Relaxed structures: Fm-3m GeTe(100) on P63/mmc InSe(0001)

5 cells of GeTe(100) on 6 of InSe(0001), with [011] along [11-20]; the film is strained by −0.5% and −4.2% in the plane and +0.1% along its normal. The learned potential PET-MAD placed the film on the substrate, for up to three pairs of terminations. DFT then relaxed up to 6 Å on each side of the interface, with the rest of the substrate held and the rest of the film rigid, and the same atoms of each slab alone.

The interface (40 Ge, 36 In, 36 Se and 40 Te atoms), relaxed in r2SCAN+rVV10:
152
Lattice="4.0256 0 0 0 20.9178 0 0 0 60.48" pbc="T T F"
Se 0.006 2.33 7.006
Se 2.019 5.816 7.006
Se 0.006 9.303 7.006
Se 2.019 12.789 7.006
Se 0.006 16.275 7.006
Se 2.019 19.762 7.006
In 2.019 1.17 8.275
In 0.006 4.656 8.275
In 2.019 8.142 8.275
In 0.006 11.629 8.275
In 2.019 15.115 8.275
In 0.006 18.601 8.275
In 2.013 1.162 11.073
In 0 4.648 11.073
In 2.013 8.135 11.073
In 0 11.621 11.073
In 2.013 15.107 11.073
In 0 18.594 11.073
Se 0 2.324 12.341
Se 2.013 5.811 12.341
Se 0 9.297 12.341
Se 2.013 12.783 12.341
Se 0 16.269 12.341
Se 2.013 19.756 12.341
Se 2.013 1.162 15.47
Se 0 4.648 15.47
Se 2.013 8.135 15.47
Se 0 11.621 15.47
Se 2.013 15.107 15.47
Se 0 18.594 15.47
In 0 2.324 16.737
In 2.013 5.811 16.737
In 0 9.297 16.737
In 2.013 12.783 16.737
In 0 16.269 16.737
In 2.013 19.756 16.737
In 0 2.324 19.528
In 2.013 5.811 19.528
In 0 9.297 19.528
In 2.013 12.783 19.528
In 0 16.269 19.528
In 2.013 19.756 19.528
Se 2.013 1.162 20.796
Se 0 4.648 20.796
Se 2.013 8.135 20.796
Se 0 11.621 20.796
Se 2.013 15.107 20.796
Se 0 18.594 20.796
Se 0 2.324 23.925
Se 2.013 5.811 23.925
Se 0 9.297 23.925
Se 2.013 12.783 23.925
Se 0 16.269 23.925
Se 2.013 19.756 23.925
In 2.013 1.162 25.199
In 0 4.655 25.192
In 2.013 8.132 25.171
In 0 11.626 25.177
In 2.013 15.103 25.181
In 0 18.596 25.202
In 2.012 8.124 27.934
In 0.001 11.634 27.948
In 2.013 1.162 28
In 0.001 4.674 27.981
In 2.013 15.07 27.959
In 0.001 18.585 28.007
Se 4.025 9.298 29.17
Se 2.014 12.755 29.246
Se 4.025 16.229 29.225
Se 0 2.351 29.251
Se 2.014 5.833 29.257
Se 2.014 19.749 29.292
Te 0.023 0.737 32.614
Te 0.023 4.932 32.601
Te 0.023 13.322 32.604
Te 0.024 17.524 32.645
Te 0.024 9.114 32.703
Ge 2.038 3.013 32.801
Ge 2.038 7.19 32.841
Ge 2.038 11.4 32.809
Ge 2.038 15.594 32.811
Ge 2.038 19.748 32.842
Ge 0.024 0.855 35.441
Ge 0.024 5.037 35.446
Ge 0.024 13.418 35.435
Ge 0.025 9.227 35.488
Ge 0.024 17.608 35.466
Te 2.036 2.834 35.566
Te 2.036 7.013 35.6
Te 2.037 11.213 35.578
Te 2.037 15.398 35.569
Te 2.037 19.579 35.611
Te 0.025 0.764 38.589
Ge 2.038 2.856 38.589
Te 0.025 4.947 38.589
Ge 2.038 7.039 38.589
Te 0.025 9.131 38.589
Ge 2.038 11.223 38.589
Te 0.025 13.315 38.589
Ge 2.038 15.406 38.589
Te 0.025 17.498 38.589
Ge 2.038 19.59 38.589
Ge 0.025 0.764 41.564
Te 2.038 2.856 41.564
Ge 0.025 4.947 41.564
Te 2.038 7.039 41.564
Ge 0.025 9.131 41.564
Te 2.038 11.223 41.564
Ge 0.025 13.315 41.564
Te 2.038 15.406 41.564
Ge 0.025 17.498 41.564
Te 2.038 19.59 41.564
Te 0.025 0.764 44.539
Ge 2.038 2.856 44.539
Te 0.025 4.947 44.539
Ge 2.038 7.039 44.539
Te 0.025 9.131 44.539
Ge 2.038 11.223 44.539
Te 0.025 13.315 44.539
Ge 2.038 15.406 44.539
Te 0.025 17.498 44.539
Ge 2.038 19.59 44.539
Ge 0.025 0.764 47.514
Te 2.038 2.856 47.514
Ge 0.025 4.947 47.514
Te 2.038 7.039 47.514
Ge 0.025 9.131 47.514
Te 2.038 11.223 47.514
Ge 0.025 13.315 47.514
Te 2.038 15.406 47.514
Ge 0.025 17.498 47.514
Te 2.038 19.59 47.514
Te 0.026 0.694 50.504
Te 0.026 4.878 50.504
Te 0.026 9.061 50.504
Te 0.026 13.245 50.504
Te 0.026 17.428 50.504
Ge 2.035 2.927 50.63
Ge 2.035 7.11 50.63
Ge 2.035 11.294 50.63
Ge 2.035 15.477 50.63
Ge 2.035 19.661 50.63
Ge 0.025 0.902 53.285
Ge 0.025 5.085 53.285
Ge 0.025 9.269 53.285
Ge 0.025 13.453 53.285
Ge 0.025 17.636 53.285
Te 2.036 2.749 53.496
Te 2.036 6.933 53.496
Te 2.036 11.117 53.496
Te 2.036 15.3 53.496
Te 2.036 19.484 53.496

The strained slab of Fm-3m GeTe(100) alone (40 Ge and 40 Te atoms), relaxed in r2SCAN+rVV10:
80
Lattice="4.0256 0 0 0 20.9178 0 0 0 34.56" pbc="T T F"
Te 0.024 0.767 6.827
Te 0.024 4.951 6.828
Te 0.024 9.134 6.828
Te 0.024 13.319 6.828
Te 0.024 17.502 6.827
Ge 2.038 3.03 7.082
Ge 2.038 7.213 7.083
Ge 2.038 11.397 7.083
Ge 2.038 15.581 7.082
Ge 2.038 19.764 7.082
Ge 0.028 0.874 9.674
Ge 0.028 5.057 9.675
Ge 0.028 9.24 9.675
Ge 0.028 13.423 9.675
Ge 0.028 17.607 9.674
Te 2.042 2.862 9.83
Te 2.042 7.045 9.83
Te 2.042 11.228 9.83
Te 2.042 15.412 9.83
Te 2.042 19.596 9.829
Te 0.028 0.796 12.821
Ge 2.041 2.887 12.821
Te 0.028 4.979 12.821
Ge 2.041 7.071 12.821
Te 0.028 9.163 12.821
Ge 2.041 11.255 12.821
Te 0.028 13.346 12.821
Ge 2.041 15.438 12.821
Te 0.028 17.53 12.821
Ge 2.041 19.622 12.821
Ge 0.028 0.796 15.796
Te 2.041 2.887 15.796
Ge 0.028 4.979 15.796
Te 2.041 7.071 15.796
Ge 0.028 9.163 15.796
Te 2.041 11.255 15.796
Ge 0.028 13.346 15.796
Te 2.041 15.438 15.796
Ge 0.028 17.53 15.796
Te 2.041 19.622 15.796
Te 0.028 0.796 18.771
Ge 2.041 2.887 18.771
Te 0.028 4.979 18.771
Ge 2.041 7.071 18.771
Te 0.028 9.163 18.771
Ge 2.041 11.255 18.771
Te 0.028 13.346 18.771
Ge 2.041 15.438 18.771
Te 0.028 17.53 18.771
Ge 2.041 19.622 18.771
Ge 0.028 0.796 21.746
Te 2.041 2.887 21.746
Ge 0.028 4.979 21.746
Te 2.041 7.071 21.746
Ge 0.028 9.163 21.746
Te 2.041 11.255 21.746
Ge 0.028 13.346 21.746
Te 2.041 15.438 21.746
Ge 0.028 17.53 21.746
Te 2.041 19.622 21.746
Te 0.029 0.726 24.736
Te 0.029 4.909 24.736
Te 0.029 9.093 24.736
Te 0.029 13.277 24.736
Te 0.029 17.46 24.736
Ge 2.038 2.958 24.862
Ge 2.038 7.142 24.862
Ge 2.038 11.325 24.862
Ge 2.038 15.509 24.862
Ge 2.038 19.693 24.862
Ge 0.028 0.934 27.517
Ge 0.028 5.117 27.517
Ge 0.028 9.301 27.517
Ge 0.028 13.484 27.517
Ge 0.028 17.668 27.517
Te 2.039 2.781 27.728
Te 2.039 6.965 27.728
Te 2.039 11.148 27.728
Te 2.039 15.332 27.728
Te 2.039 19.515 27.728
